Relaxed crystal structures

Sc11Nb3O24 (P1), relaxed in r2SCAN+rVV10:
{"group": "P1", "cell": {"a": 7.848, "b": 7.868, "c": 7.899, "alpha": 71.35, "beta": 72.2, "gamma": 72.27}, "sites": [["Sc", "1a", 0, 0, 0], ["Sc", "1a", 0.0196, 0.7962, 0.6762], ["Sc", "1a", 0.1777, 0.3567, 0.8834], ["Sc", "1a", 0.2123, 0.1603, 0.5557], ["Sc", "1a", 0.3166, 0.9713, 0.2168], ["Sc", "1a", 0.4994, 0.4958, 0.4871], ["Sc", "1a", 0.5345, 0.284, 0.1763], ["Sc", "1a", 0.6795, 0.8612, 0.382], ["Sc", "1a", 0.7099, 0.6506, 0.0632], ["Sc", "1a", 0.823, 0.4659, 0.7108], ["Sc", "1a", 0.891, 0.1793, 0.3513], ["Nb", "1a", 0.0999, 0.5815, 0.2851], ["Nb", "1a", 0.3916, 0.6769, 0.8433], ["Nb", "1a", 0.6063, 0.0797, 0.7762], ["O", "1a", 0.0189, 0.242, 0.7842], ["O", "1a", 0.0204, 0.3504, 0.4032], ["O", "1a", 0.0981, 0.164, 0.1095], ["O", "1a", 0.1126, 0.9897, 0.4574], ["O", "1a", 0.1937, 0.803, 0.1506], ["O", "1a", 0.2032, 0.8954, 0.7803], ["O", "1a", 0.2496, 0.5049, 0.0342], ["O", "1a", 0.2788, 0.5891, 0.6892], ["O", "1a", 0.3297, 0.4337, 0.3649], ["O", "1a", 0.379, 0.215, 0.6902], ["O", "1a", 0.4374, 0.0643, 0.3714], ["O", "1a", 0.4741, 0.1532, 0.007], ["O", "1a", 0.52, 0.7446, 0.2854], ["O", "1a", 0.5156, 0.8398, 0.8956], ["O", "1a", 0.5873, 0.6637, 0.6176], ["O", "1a", 0.605, 0.4897, 0.9468], ["O", "1a", 0.6929, 0.3033, 0.643], ["O", "1a", 0.6915, 0.4034, 0.2683], ["O", "1a", 0.7427, 0.9839, 0.5554], ["O", "1a", 0.7771, 0.0802, 0.1918], ["O", "1a", 0.8302, 0.9387, 0.869], ["O", "1a", 0.8814, 0.7091, 0.1891], ["O", "1a", 0.9334, 0.5641, 0.8674], ["O", "1a", 0.969, 0.6603, 0.5071]]}

Sc2TiO5 (Cmcm), relaxed in r2SCAN+rVV10:
{"group": "Cmcm", "cell": {"a": 3.866, "b": 10.233, "c": 10.038}, "sites": [["Ti", "4c", 0, 0.1785, 0.25], ["Sc", "8f", 0, 0.1418, 0.565], ["O", "4c", 0, 0.7368, 0.25], ["O", "8f", 0, 0.0489, 0.1206], ["O", "8f", 0, 0.2996, 0.0837]]}

Sc2Ti2O7 (Fd-3m), relaxed in r2SCAN+rVV10:
{"group": "Fd-3m", "origin": 2, "cell": {"a": 9.776}, "sites": [["Sc", "16d", 0.5, 0.5, 0.5], ["Ti", "16c", 0, 0, 0], ["O", "48f", 0.3376, 0.125, 0.125], ["O", "8b", 0.375, 0.375, 0.375]]}
